Relaxed structures from a DFT study of Sn on Ru's site at the coherent twin boundary on (111) in Ru (Fm-3m)

They can include metastable forms and reference structures, such as a clean host or a free molecule. Learned potentials proposed many of the starting structures, and made any amorphous part.

A guest at one site (Ru191Sn), relaxed in r2SCAN:
192
Lattice="8.0305 -4.6364 0 0 9.2729 0 0 0 34.8831" pbc="T T T"
Ru 4.015 -2.318 0.041
Ru 6.649 -2.243 0.041
Sn 0 0 0.041
Ru 2.764 0 0.041
Ru 5.354 0 0.041
Ru 6.649 2.243 0.041
Ru 4.015 2.318 0.041
Ru 1.382 2.394 0.041
Ru 0 4.636 0.041
Ru 2.677 4.636 0.041
Ru 5.267 4.636 0.041
Ru 1.382 6.879 0.041
Ru 5.37 -3.1 2.223
Ru 4.007 -0.78 2.243
Ru 6.703 -0.776 2.243
Ru 2.661 1.536 2.223
Ru 5.352 1.556 2.243
Ru 1.328 3.86 2.243
Ru 4.024 3.856 2.243
Ru 0 6.201 2.223
Ru 2.679 6.193 2.243
Ru 1.386 -0.8 2.314
Ru 0 1.6 2.314
Ru 6.645 3.837 2.314
Ru 6.697 -3.866 4.415
Ru 2.682 -1.548 4.398
Ru 5.353 -1.539 4.417
Ru 1.334 0.77 4.415
Ru 4.021 0.771 4.417
Ru 6.687 0.769 4.417
Ru 0 3.096 4.398
Ru 2.678 3.097 4.417
Ru 5.349 3.088 4.398
Ru 1.343 5.405 4.417
Ru 4.009 5.407 4.417
Ru 0 7.733 4.415
Ru 4.024 -2.324 6.642
Ru 6.689 -2.317 6.642
Ru 0 0 6.637
Ru 2.68 0.002 6.642
Ru 5.354 0 6.622
Ru 1.342 2.319 6.642
Ru 4.006 2.313 6.642
Ru 6.693 2.315 6.642
Ru 0 4.647 6.642
Ru 2.677 4.636 6.622
Ru 5.351 4.639 6.642
Ru 1.338 6.951 6.642
Ru 5.354 -3.091 8.773
Ru 1.338 -0.773 8.774
Ru 4.016 -0.773 8.772
Ru 6.692 -0.772 8.772
Ru 0 1.545 8.774
Ru 2.677 1.545 8.773
Ru 5.353 1.545 8.772
Ru 1.339 3.865 8.772
Ru 4.014 3.864 8.772
Ru 6.692 3.864 8.774
Ru 0 6.182 8.773
Ru 2.677 6.181 8.772
Ru 4.013 -2.317 10.908
Ru 6.693 -2.317 10.908
Ru 0 0 10.909
Ru 2.677 -0.002 10.908
Ru 5.354 0 10.903
Ru 1.337 2.32 10.908
Ru 4.018 2.32 10.908
Ru 6.69 2.319 10.908
Ru 0 4.633 10.908
Ru 2.677 4.636 10.903
Ru 5.353 4.635 10.908
Ru 1.34 6.955 10.908
Ru 6.692 -3.863 13.131
Ru 2.676 -1.545 13.131
Ru 5.353 -1.546 13.131
Ru 1.339 0.773 13.131
Ru 4.015 0.774 13.131
Ru 6.693 0.773 13.131
Ru 0 3.09 13.131
Ru 2.678 3.09 13.131
Ru 5.354 3.091 13.131
Ru 1.337 5.409 13.131
Ru 4.016 5.41 13.131
Ru 0 7.727 13.131
Ru 5.353 -3.091 15.293
Ru 1.338 -0.773 15.295
Ru 4.016 -0.773 15.294
Ru 6.692 -0.772 15.294
Ru 0 1.545 15.295
Ru 2.677 1.546 15.293
Ru 5.354 1.545 15.294
Ru 1.339 3.864 15.294
Ru 4.015 3.864 15.294
Ru 6.693 3.864 15.295
Ru 0 6.182 15.293
Ru 2.677 6.181 15.294
Ru 4.015 -2.318 17.482
Ru 6.692 -2.318 17.482
Ru 0 0 17.482
Ru 2.677 0 17.482
Ru 5.354 0 17.482
Ru 1.338 2.318 17.482
Ru 4.015 2.318 17.482
Ru 6.692 2.318 17.482
Ru 0 4.636 17.482
Ru 2.677 4.636 17.482
Ru 5.354 4.636 17.482
Ru 1.338 6.955 17.482
Ru 6.693 -3.864 19.67
Ru 2.677 -1.546 19.672
Ru 5.354 -1.545 19.671
Ru 1.338 0.773 19.67
Ru 4.016 0.773 19.671
Ru 6.692 0.772 19.671
Ru 0 3.091 19.672
Ru 2.677 3.091 19.671
Ru 5.353 3.091 19.672
Ru 1.339 5.409 19.671
Ru 4.015 5.409 19.671
Ru 0 7.728 19.67
Ru 5.354 -3.091 21.834
Ru 1.339 -0.773 21.834
Ru 4.015 -0.774 21.834
Ru 6.693 -0.773 21.834
Ru 0 1.546 21.834
Ru 2.676 1.545 21.834
Ru 5.353 1.546 21.834
Ru 1.337 3.864 21.834
Ru 4.016 3.863 21.834
Ru 6.692 3.863 21.834
Ru 0 6.182 21.834
Ru 2.678 6.183 21.834
Ru 4.018 -2.32 24.057
Ru 6.69 -2.319 24.057
Ru 0 0 24.055
Ru 2.677 0.002 24.057
Ru 5.354 0 24.061
Ru 1.34 2.318 24.057
Ru 4.013 2.317 24.057
Ru 6.693 2.317 24.057
Ru 0 4.64 24.057
Ru 2.677 4.636 24.061
Ru 5.353 4.638 24.057
Ru 1.337 6.953 24.057
Ru 6.692 -3.864 26.191
Ru 2.677 -1.545 26.192
Ru 5.353 -1.545 26.192
Ru 1.338 0.773 26.191
Ru 4.016 0.773 26.192
Ru 6.692 0.772 26.192
Ru 0 3.091 26.192
Ru 2.677 3.092 26.192
Ru 5.354 3.091 26.192
Ru 1.339 5.408 26.192
Ru 4.014 5.409 26.192
Ru 0 7.728 26.191
Ru 4.006 -2.313 28.322
Ru 6.693 -2.315 28.322
Ru 0 0 28.328
Ru 2.68 -0.002 28.322
Ru 5.354 0 28.342
Ru 1.338 2.322 28.322
Ru 4.024 2.324 28.322
Ru 6.689 2.317 28.322
Ru 0 4.626 28.322
Ru 2.677 4.636 28.342
Ru 5.351 4.634 28.322
Ru 1.342 6.954 28.322
Ru 4.021 -0.771 30.548
Ru 6.687 -0.769 30.548
Ru 5.353 1.539 30.548
Ru 1.343 3.868 30.548
Ru 4.009 3.866 30.548
Ru 2.678 6.176 30.548
Ru 5.349 -3.088 30.567
Ru 1.334 -0.77 30.55
Ru 0 1.54 30.55
Ru 2.682 1.548 30.567
Ru 6.697 3.866 30.55
Ru 0 6.176 30.567
Ru 6.645 -3.837 32.65
Ru 5.352 -1.556 32.722
Ru 2.661 -1.536 32.742
Ru 1.386 0.8 32.65
Ru 4.007 0.78 32.722
Ru 6.703 0.776 32.722
Ru 0 3.072 32.742
Ru 2.679 3.08 32.722
Ru 5.37 3.1 32.742
Ru 1.328 5.413 32.722
Ru 4.024 5.416 32.722
Ru 0 7.673 32.65
